Relaxed structures: I41/amd TiO2(101) on F-43m InP(110)

4 cells of TiO2(101) on 3 of InP(110), with [010] along [1-1-2]; the film is strained by −0.5% and −4.8% in the plane and +3.0% along its normal. The learned potential PET-MAD placed the film on the substrate, for up to three pairs of terminations. DFT then relaxed up to 6 Å on each side of the interface, with the rest of the substrate held and the rest of the film rigid, and the same atoms of each slab alone.

The interface (33 In, 96 O, 33 P and 48 Ti atoms), relaxed in r2SCAN+rVV10:
210
Lattice="4.162 5.886 0 -8.3241 5.886 0 0 0 57.6" pbc="T T F"
P -2.083 4.235 7.148
P 2.079 4.235 7.148
P -2.083 10.121 7.148
In -4.165 5.468 7.809
In -0.003 5.468 7.809
In -4.165 11.354 7.809
In -2.078 2.93 9.369
In -6.24 8.816 9.369
In -2.078 8.816 9.369
P 0.002 1.466 9.469
P -4.16 7.352 9.469
P 0.002 7.352 9.469
P -2.08 4.383 11.502
P 2.082 4.383 11.502
P -2.08 10.269 11.502
In -4.16 5.865 11.562
In 0.002 5.865 11.562
In -4.16 11.752 11.562
P 0 1.472 13.608
In -2.081 2.943 13.608
In 2.081 2.943 13.608
P -4.162 7.357 13.608
P 0 7.357 13.608
In -2.081 8.829 13.608
In 0 0 15.69
P -6.243 4.414 15.69
P -2.081 4.415 15.69
P 2.081 4.415 15.69
In -4.162 5.886 15.69
In 0 5.886 15.69
P 0 1.472 17.77
In -2.081 2.943 17.77
In 2.081 2.943 17.77
P -4.162 7.357 17.77
P 0 7.357 17.77
In -2.081 8.829 17.77
In 0 0 19.852
P -6.243 4.414 19.852
P -2.081 4.415 19.852
P 2.081 4.415 19.852
In -4.162 5.886 19.852
In 0 5.886 19.852
P 0 1.472 21.933
In -2.081 2.943 21.933
In 2.081 2.943 21.933
P -4.162 7.357 21.933
P 0 7.357 21.933
In -2.081 8.829 21.933
In 0.032 5.808 23.948
P 2.117 4.38 24.025
In -4.18 5.873 24.011
P -2.117 10.323 23.968
In -0.02 0.051 24.057
P -2.086 4.386 24.069
P 0.012 7.359 25.948
In -2.093 8.717 25.913
P -4.218 7.346 26.104
P 0.05 1.46 26.209
In -2.052 2.882 26.161
In 2.058 3.023 26.203
In 0.009 5.87 27.942
In -4.33 5.611 27.957
In -4.08 11.395 28.022
P -2.046 9.925 28.063
P -2.093 4.439 28.254
P 2.032 4.429 28.285
O -2.087 3.683 29.694
O -0.144 6.638 29.982
O -7.527 5.457 30.119
O -5.504 8.072 30.197
O -4.586 5.439 30.404
O 2.654 6.861 30.543
O -2.658 8.363 30.721
Ti -1.996 10.136 30.728
O 0.484 3.925 30.782
Ti -0.945 2.722 30.94
Ti 1.163 5.705 30.874
Ti -4.106 7.205 30.968
O -0.415 9.052 31.352
O -2.445 6.035 31.488
Ti 1.992 2.878 31.715
O 2.679 4.625 31.685
Ti 4.109 5.823 31.742
Ti -1.119 7.335 31.686
O 0.475 1.746 31.808
Ti -3.261 4.409 31.77
O -1.839 3.262 32.4
O 0.416 6.321 32.412
O -2.715 10.69 32.399
O -4.847 7.67 32.534
O -3.564 4.598 33.634
O -1.406 7.541 33.608
O 1.723 3.117 33.71
O 3.77 6.016 33.707
Ti -2.074 3.557 34.412
O -0.645 4.75 34.394
Ti 0.018 6.499 34.404
Ti -3.098 10.904 34.411
O -5.855 6.226 34.535
O 1.433 7.704 34.481
Ti -5.184 7.967 34.453
O -3.749 9.161 34.488
O -0.558 2.49 35.233
O -3.632 6.87 35.212
O -1.559 9.814 35.215
O 1.514 5.431 35.252
Ti 0.879 3.677 35.361
Ti -4.323 5.149 35.361
Ti 2.96 6.62 35.361
Ti -2.242 8.092 35.361
O -2.872 4.112 36.055
O -0.791 7.055 36.055
O -5.993 8.526 36.055
O -3.912 11.469 36.055
O 0.567 3.91 37.302
O -4.636 5.381 37.302
O 2.648 6.853 37.302
O -2.555 8.324 37.302
Ti 2.017 2.873 37.993
Ti -3.185 4.344 37.993
Ti 4.098 5.816 37.993
Ti -1.104 7.287 37.993
O -1.777 5.556 38.125
O -6.979 7.027 38.125
O 0.304 8.499 38.125
O -4.898 9.97 38.125
O -1.665 3.269 38.855
O 0.416 6.213 38.855
O -4.787 7.684 38.855
O -2.706 10.627 38.855
Ti -0.258 4.481 38.984
Ti -5.461 5.953 38.984
Ti 1.823 7.424 38.984
Ti -3.38 8.896 38.984
O 1.194 3.444 39.678
O -4.009 4.916 39.678
O 3.275 6.387 39.678
O -1.928 7.859 39.678
O -0.57 4.714 40.925
O -5.773 6.185 40.925
O 1.511 7.657 40.925
O -3.692 9.128 40.925
Ti 0.88 3.677 41.617
Ti -4.322 5.148 41.617
Ti 2.961 6.62 41.617
Ti -2.241 8.091 41.617
O 0.208 1.945 41.748
O 2.289 4.888 41.748
O -2.914 6.36 41.748
O -0.833 9.303 41.748
O -2.802 4.074 42.478
O -0.721 7.017 42.478
O -5.924 8.488 42.478
O -3.843 11.431 42.478
Ti -1.395 5.285 42.607
Ti -6.598 6.757 42.607
Ti 0.686 8.228 42.607
Ti -4.517 9.7 42.607
O 0.057 4.248 43.301
O -5.146 5.72 43.301
O 2.138 7.191 43.301
O -3.065 8.663 43.301
O -1.708 5.518 44.548
O -6.91 6.989 44.548
O 0.373 8.461 44.548
O -4.829 9.932 44.548
Ti -0.257 4.481 45.24
Ti -5.459 5.952 45.24
Ti 1.824 7.424 45.24
Ti -3.378 8.895 45.24
O -0.929 2.749 45.371
O 1.151 5.692 45.371
O -4.051 7.164 45.371
O -1.97 10.107 45.371
O 1.263 3.408 46.109
O -3.939 4.879 46.109
O 3.344 6.351 46.109
O -1.858 7.822 46.109
Ti 0.617 1.658 46.189
Ti 2.698 4.601 46.189
Ti -2.504 6.072 46.189
Ti -0.423 9.015 46.189
O -1.083 5.065 46.907
O -6.286 6.537 46.907
O 0.998 8.008 46.907
O -4.205 9.48 46.907
O 0.27 1.9 48.145
O 2.351 4.843 48.145
O -2.851 6.315 48.145
O -0.77 9.258 48.145
O -1.981 3.491 48.899
O 0.101 6.434 48.899
O -5.102 7.906 48.899
O -3.021 10.849 48.899
Ti -1.356 5.256 48.975
Ti -6.558 6.728 48.975
Ti 0.725 8.199 48.975
Ti -4.477 9.671 48.975
Ti -0.452 2.412 49.709
Ti 1.629 5.355 49.709
Ti -3.574 6.826 49.709
Ti -1.493 9.769 49.709
O 0.116 4.218 50.03
O -5.086 5.689 50.03
O 2.197 7.16 50.03
O -3.005 8.632 50.03
O 0.897 1.46 50.473
O 2.978 4.403 50.473
O -2.225 5.875 50.473
O -0.144 8.818 50.473

The strained slab of I41/amd TiO2(101) alone (96 O and 48 Ti atoms), relaxed in r2SCAN+rVV10:
144
Lattice="4.162 5.886 0 -8.3241 5.886 0 0 0 33.6" pbc="T T F"
O -2.344 3.705 6.622
O -0.262 6.649 6.622
O -5.465 8.12 6.622
O -3.384 11.063 6.622
O 0.512 3.892 7.086
O -4.691 5.364 7.086
O 2.593 6.835 7.086
O -2.609 8.306 7.086
Ti -1.006 2.758 7.383
Ti 1.075 5.7 7.383
Ti -4.127 7.172 7.383
Ti -2.047 10.115 7.383
Ti 1.986 2.85 8.126
Ti -3.217 4.322 8.127
Ti 4.066 5.793 8.126
Ti -1.136 7.265 8.126
O 0.54 1.665 8.195
O 2.62 4.608 8.196
O -2.582 6.08 8.196
O -0.501 9.023 8.196
O -1.723 3.263 8.952
O 0.358 6.206 8.952
O -4.845 7.677 8.952
O -2.764 10.62 8.952
O 1.712 3.045 10.198
O -3.49 4.517 10.198
O 3.794 5.989 10.198
O -1.409 7.46 10.198
Ti -2.066 3.505 10.915
Ti 0.015 6.449 10.915
Ti -5.188 7.92 10.915
Ti -3.107 10.863 10.915
O -0.62 4.69 10.967
O -5.822 6.161 10.966
O 1.461 7.633 10.967
O -3.741 9.104 10.967
O -0.534 2.424 11.779
O 1.547 5.367 11.778
O -3.656 6.838 11.778
O -1.575 9.782 11.778
Ti 0.893 3.621 11.861
Ti -4.31 5.093 11.861
Ti 2.974 6.564 11.861
Ti -2.229 8.036 11.861
O -2.858 4.056 12.555
O -0.777 6.999 12.555
O -5.98 8.47 12.555
O -3.899 11.413 12.555
O 0.58 3.854 13.802
O -4.622 5.325 13.802
O 2.661 6.797 13.802
O -2.541 8.268 13.802
Ti -3.172 4.288 14.494
Ti -1.091 7.231 14.494
Ti -6.293 8.703 14.494
Ti -4.212 11.646 14.494
O -1.763 5.5 14.626
O -6.966 6.971 14.626
O 0.318 8.443 14.626
O -4.885 9.914 14.626
O -1.652 3.213 15.355
O 0.429 6.157 15.355
O -4.773 7.628 15.355
O -2.692 10.571 15.355
Ti -0.244 4.425 15.484
Ti -5.447 5.897 15.484
Ti 1.837 7.368 15.484
Ti -3.366 8.84 15.484
O 1.207 3.388 16.178
O -3.995 4.86 16.178
O 3.288 6.331 16.178
O -1.914 7.803 16.178
O -0.557 4.658 17.425
O -5.759 6.129 17.425
O 1.524 7.601 17.425
O -3.678 9.072 17.425
Ti 0.894 3.621 18.117
Ti -4.309 5.092 18.117
Ti 2.975 6.564 18.117
Ti -2.228 8.035 18.117
O 0.221 1.889 18.249
O 2.302 4.832 18.249
O -2.9 6.304 18.249
O -0.819 9.247 18.249
O -2.789 4.018 18.978
O -0.708 6.961 18.978
O -5.91 8.432 18.978
O -3.829 11.375 18.978
Ti -1.382 5.229 19.107
Ti -6.584 6.701 19.107
Ti 0.7 8.172 19.107
Ti -4.503 9.644 19.107
O 0.07 4.192 19.801
O -5.133 5.664 19.801
O 2.151 7.135 19.801
O -3.051 8.607 19.801
O -1.694 5.462 21.049
O -6.897 6.933 21.049
O 0.387 8.405 21.049
O -4.816 9.876 21.049
Ti -0.243 4.425 21.74
Ti -5.446 5.896 21.74
Ti 1.838 7.368 21.74
Ti -3.365 8.839 21.74
O -0.916 2.693 21.872
O 1.165 5.636 21.872
O -4.037 7.108 21.872
O -1.956 10.051 21.872
O 1.277 3.352 22.609
O -3.926 4.823 22.609
O 3.358 6.295 22.609
O -1.845 7.766 22.609
Ti 0.631 1.602 22.689
Ti 2.712 4.545 22.689
Ti -2.491 6.016 22.689
Ti -0.41 8.96 22.689
O -1.07 5.009 23.408
O -6.272 6.481 23.408
O 1.011 7.952 23.408
O -4.191 9.424 23.408
O 0.284 1.844 24.645
O 2.365 4.787 24.645
O -2.837 6.259 24.645
O -0.756 9.202 24.645
O -1.967 3.435 25.4
O 0.114 6.378 25.4
O -5.088 7.85 25.4
O -3.007 10.793 25.4
Ti -1.342 5.2 25.475
Ti -6.545 6.672 25.475
Ti 0.739 8.143 25.475
Ti -4.464 9.615 25.475
Ti -0.439 2.356 26.21
Ti 1.642 5.299 26.21
Ti -3.56 6.77 26.21
Ti -1.479 9.713 26.21
O 0.13 4.162 26.53
O -5.073 5.633 26.53
O 2.211 7.104 26.53
O -2.992 8.576 26.53
O 0.91 1.404 26.973
O 2.991 4.347 26.973
O -2.211 5.819 26.973
O -0.13 8.762 26.973
